Relaxed point defects in TaNbO5 (Pnma)

Each is one defect in a periodic cell, named by the atoms that it adds and removes. Nearby atoms may have rearranged, and its site needn't be the most stable one. Unless it was free, the lattice is the bulk crystal's, which may come from another functional.

One interstitial Cu atom (CuNb16O80Ta16, charge +3), loosely relaxed in r2SCAN:
113
Lattice="0 11.4139 7.1371 0 11.4139 -7.1371 -12.2862 0 7.1371" pbc="T T T"
O -0.928 9.83 -4.952
O -3.68 9.913 -3.667
O -5.864 11.543 -3.462
Ta -1.861 9.92 -3.345
O -1.461 11.484 -2.494
O -1.419 14.264 -2.47
O -1.501 17.221 -2.47
O -1.456 5.733 -2.33
O -1.445 8.472 -2.291
O -5.09 7.12 -1.339
O -7.523 11.486 -1.22
Nb -0.631 7.08 -1.076
Nb -0.878 12.849 -1.089
Nb -0.679 18.564 -1.117
O -6.087 13.763 -0.854
O -2.814 12.916 -0.52
Ta -8.029 10.005 -0.206
O -2.359 18.507 -0.064
O -2.309 7.043 -0.013
O -12.283 11.41 0.036
O -0.259 11.368 0.007
O -9.853 10.095 0.07
O -0.193 14.202 0.089
Ta -4.557 13.013 0.178
Ta -4.159 7.108 0.269
Ta -4.179 18.464 0.294
O -4.936 11.389 0.941
Nb -11.543 9.93 1.125
O -4.662 5.589 1.153
O -4.65 8.598 1.241
O -4.587 16.919 1.189
O -4.796 2.833 1.256
O -6.913 15.408 1.281
O -4.674 19.929 1.313
O -7.194 9.959 1.438
O -4.45 14.179 1.53
O -0.873 4.306 2.083
O -0.968 9.781 2.205
O -0.965 15.757 2.219
O -10.641 8.6 2.322
Nb -5.475 10.036 2.447
O -10.863 11.344 2.441
Nb -5.51 4.317 2.521
O -10.807 14.318 2.477
Nb -5.408 21.322 2.517
Nb -5.432 15.69 2.619
Ta -10.301 7.073 3.309
O -3.697 10.157 3.345
O -3.71 4.224 3.393
O -6.098 11.504 3.503
Ta -10.426 12.806 3.472
O -6.161 17.211 3.501
O -6.023 5.82 3.551
O -3.73 15.694 3.624
O -6.268 2.967 3.709
Ta -1.89 4.313 3.699
O -6.147 8.658 3.67
O -6.214 14.346 3.73
O -6.153 20.081 3.723
O -8.508 7.015 3.812
Ta -1.898 9.994 3.765
Ta -1.879 15.67 3.823
O -8.524 18.682 3.788
O -8.605 12.781 3.862
Nb -6.995 1.353 4.442
Nb -6.754 7.19 4.704
O -1.27 11.512 4.69
Nb -6.816 12.81 4.718
O -11.32 7.111 4.844
O -1.611 8.531 4.813
O -1.286 14.207 4.776
Nb -6.784 18.541 4.757
O -11.378 18.58 4.781
O -11.417 12.83 5.03
O -8.562 2.642 5.381
O -5.116 7.149 5.843
O -5.111 12.794 5.806
O -7.282 5.417 5.898
O -7.463 11.299 5.95
O -7.571 17.091 5.926
Cu -10.21 2.669 6.142
O -7.664 8.325 6.143
Nb -0.731 12.752 6.087
O -7.575 14.077 6.137
O -7.595 19.858 6.083
Ta -7.58 3.849 6.696
O -11.819 2.799 6.982
Ta -8.039 9.928 6.997
Ta -8.067 15.636 6.954
O -12.261 17.078 7.029
O -12.047 5.614 7.058
O -12.161 8.487 7.134
O -2.334 12.962 7.09
O -12.2 19.958 7.081
O -9.913 15.591 7.191
O -9.509 3.913 7.268
O -9.877 10.177 7.27
Ta -4.221 12.825 7.415
Nb -11.643 10.007 8.139
Nb -11.643 15.68 8.159
Nb -11.461 4.344 8.337
O -4.604 11.29 8.326
O -7.103 10.017 8.603
O -7.188 15.745 8.583
O -10.535 5.668 9.384
O -10.68 8.716 9.472
O -10.764 14.319 9.509
O -10.771 17.023 9.452
O -11.084 11.417 9.564
O -8.446 12.49 10.332
Ta -10.291 7.222 10.429
Ta -10.305 12.809 10.388
O -11.006 12.855 12.185

One interstitial Cu atom (CuNb16O80Ta16, charge -1), loosely relaxed in r2SCAN:
113
Lattice="0 11.4139 7.1371 0 11.4139 -7.1371 -12.2862 0 7.1371" pbc="T T T"
O -1.09 9.972 -5.018
O -3.767 9.936 -3.65
Ta -1.939 9.963 -3.379
O -1.425 5.768 -2.453
O -1.43 17.211 -2.458
O -1.423 8.48 -2.443
O -1.519 11.475 -2.439
O -1.517 14.214 -2.422
O -5.186 7.187 -1.346
O -5.165 12.835 -1.342
O -7.644 11.504 -1.195
Nb -0.63 12.837 -1.21
Nb -0.665 7.12 -1.103
Nb -0.664 18.553 -1.104
O -2.415 7.136 -0.162
Ta -8.09 10.025 -0.174
O -2.383 12.831 -0.163
O -2.415 18.526 -0.162
O -0.052 5.711 -0.009
O -0.042 19.947 0.001
O -9.911 9.899 0.138
Ta -4.226 7.148 0.232
Ta -4.191 12.844 0.24
Ta -4.225 18.542 0.235
Cu -8.801 12.847 0.802
O -4.661 2.939 1.144
Nb -11.641 9.963 1.119
O -4.66 20.071 1.141
O -4.679 5.643 1.167
O -4.608 8.634 1.234
O -4.653 11.356 1.219
O -4.633 14.348 1.202
O -4.624 17.079 1.265
O -7.096 9.892 1.384
O -7.094 15.782 1.383
O -1.091 4.278 2.122
O -1.013 10.037 2.141
O -1.015 15.633 2.14
O -10.902 8.554 2.405
O -10.878 11.242 2.434
O -10.867 14.45 2.442
Nb -5.477 4.264 2.482
Nb -5.462 9.981 2.522
Nb -5.462 15.697 2.524
Nb -5.476 21.413 2.485
Ta -10.268 12.842 3.15
Ta -10.377 7.081 3.348
O -6.109 2.825 3.532
O -3.767 4.323 3.483
O -3.732 10.011 3.515
O -3.735 15.661 3.521
O -6.131 19.938 3.543
O -6.152 5.699 3.575
O -8.546 7.131 3.642
O -6.12 8.547 3.613
O -6.191 11.398 3.589
O -6.175 14.248 3.56
O -6.144 17.093 3.646
O -8.547 18.541 3.643
O -6.135 22.814 3.565
Ta -1.941 4.303 3.76
Ta -1.898 10.01 3.769
Ta -1.899 15.669 3.769
O -8.584 12.839 3.951
Nb -6.822 1.427 4.678
Nb -6.837 7.1 4.662
O -1.416 8.505 4.694
O -1.431 11.492 4.735
O -11.366 12.84 4.726
Nb -6.784 12.839 4.711
O -1.425 14.198 4.747
Nb -6.838 18.577 4.662
O -11.253 7.084 4.971
O -11.254 18.584 4.97
O -5.048 12.841 5.723
O -5.187 7.072 5.794
O -7.628 2.797 5.915
O -7.653 5.716 5.944
O -7.639 19.991 5.92
O -7.632 8.46 5.981
O -7.474 14.236 6.049
O -7.647 17.25 6.007
O -7.483 11.476 6.08
Nb -0.623 12.837 6.066
Ta -8.046 9.965 6.942
Ta -8.047 15.725 6.94
Ta -8.094 4.251 6.965
O -12.246 11.419 7.05
O -12.249 2.85 7.141
O -12.281 8.56 7.118
O -2.356 12.832 7.056
O -12.238 14.242 7.062
O -12.283 17.098 7.104
O -12.251 22.81 7.126
O -9.874 10.008 7.231
O -9.875 15.666 7.229
O -9.917 4.37 7.27
Ta -4.185 12.845 7.353
Nb -11.627 10.012 8.177
Nb -11.626 15.661 8.178
Nb -11.644 4.298 8.256
O -4.682 11.361 8.311
O -7.17 9.929 8.564
O -7.17 15.742 8.562
O -10.909 5.719 9.532
O -10.831 8.683 9.536
O -10.83 11.362 9.504
O -10.824 14.324 9.513
O -10.834 17.003 9.525
Ta -10.378 7.184 10.484
Ta -10.353 12.839 10.468
O -8.524 12.841 10.767
O -11.247 12.838 12.089

One interstitial Cu atom (CuNb16O80Ta16, charge +2, atomic moments summing to 1 μB), loosely relaxed in r2SCAN:
113
Lattice="0 11.4139 7.1371 0 11.4139 -7.1371 -12.2862 0 7.1371" pbc="T T T"
O -1.048 9.939 -5.02
O -3.714 9.977 -3.605
O -6.01 11.476 -3.528
Ta -1.875 9.983 -3.37
O -1.372 11.523 -2.535
O -1.453 17.23 -2.496
O -1.462 5.784 -2.407
O -1.369 8.516 -2.37
O -1.393 14.261 -2.382
O -5.17 7.046 -1.328
O -7.743 11.467 -1.254
O -5.5 13.102 -1.171
Nb -0.666 7.124 -1.101
Nb -0.678 12.821 -1.102
Nb -0.66 18.53 -1.096
O -2.514 12.782 -0.355
Ta -8.064 9.965 -0.234
O -2.382 7.12 -0.11
O -2.386 18.49 -0.123
O -0.027 5.609 -0.019
O -0.116 11.322 -0.031
O -0.051 14.175 0.087
O -9.872 9.928 0.165
Ta -4.272 12.87 0.218
Ta -4.199 18.521 0.24
Ta -4.203 7.082 0.262
Nb -11.607 9.937 1.123
O -4.645 11.321 1.126
O -4.591 5.583 1.239
O -4.659 8.57 1.237
O -6.924 15.435 1.214
O -4.628 17.02 1.194
O -4.614 20.018 1.238
O -4.715 2.861 1.295
O -7.086 10.019 1.34
O -4.418 14.287 1.358
O -1.142 4.18 2.102
O -1.032 9.825 2.158
O -1.007 15.735 2.18
O -10.866 11.364 2.394
O -10.864 8.638 2.478
Nb -5.431 10.014 2.462
O -10.872 14.341 2.461
Nb -5.385 15.656 2.526
Nb -5.411 21.342 2.507
Nb -5.517 4.297 2.557
Ta -10.362 7.101 3.356
Ta -10.374 12.832 3.385
O -3.704 10.046 3.473
O -6.087 11.458 3.542
O -6.163 17.127 3.499
O -3.806 4.218 3.601
O -6.118 5.792 3.562
O -6.156 8.641 3.617
O -6.148 14.289 3.614
O -3.729 15.687 3.59
O -6.125 19.995 3.626
O -6.304 2.957 3.681
O -8.537 7.146 3.694
O -8.539 12.826 3.687
O -8.53 18.549 3.659
Ta -1.969 4.28 3.796
Ta -1.881 9.99 3.776
Ta -1.881 15.685 3.803
Nb -6.902 1.361 4.575
Nb -6.81 7.209 4.667
O -1.281 11.537 4.651
Nb -6.809 12.825 4.67
Nb -6.806 18.498 4.673
O -1.481 8.533 4.794
O -1.303 14.223 4.763
O -11.273 18.588 4.937
O -11.262 7.011 4.964
O -11.25 12.826 5.012
O -8.245 2.723 5.778
O -5.154 7.162 5.798
O -5.145 12.843 5.822
O -7.547 5.716 5.929
O -7.568 11.427 5.948
O -7.655 17.145 5.919
O -7.654 8.451 6.048
O -7.604 14.159 6.001
O -7.609 19.88 5.959
Nb -0.713 12.776 6.075
Cu -10.195 2.692 6.241
Ta -8.002 4.245 6.878
Ta -8.071 15.665 6.925
Ta -8.046 9.991 6.972
O -11.952 2.79 7.05
O -2.346 12.927 7.062
O -12.285 17.045 7.054
O -12.283 22.786 7.116
O -12.179 8.457 7.157
O -9.898 15.612 7.239
O -12.254 19.917 7.158
O -9.87 10.088 7.309
O -9.815 4.28 7.357
Ta -4.214 12.848 7.416
Nb -11.634 9.965 8.199
Nb -11.624 15.671 8.209
O -4.601 11.325 8.338
Nb -11.728 4.326 8.353
O -7.129 15.734 8.52
O -7.084 10.022 8.56
O -10.877 5.648 9.524
O -10.761 8.661 9.545
O -10.8 17.054 9.475
O -11.03 11.354 9.569
O -10.829 14.34 9.574
Ta -10.358 12.804 10.438
Ta -10.349 7.16 10.484
O -8.517 12.68 10.538
O -11.026 12.863 12.208
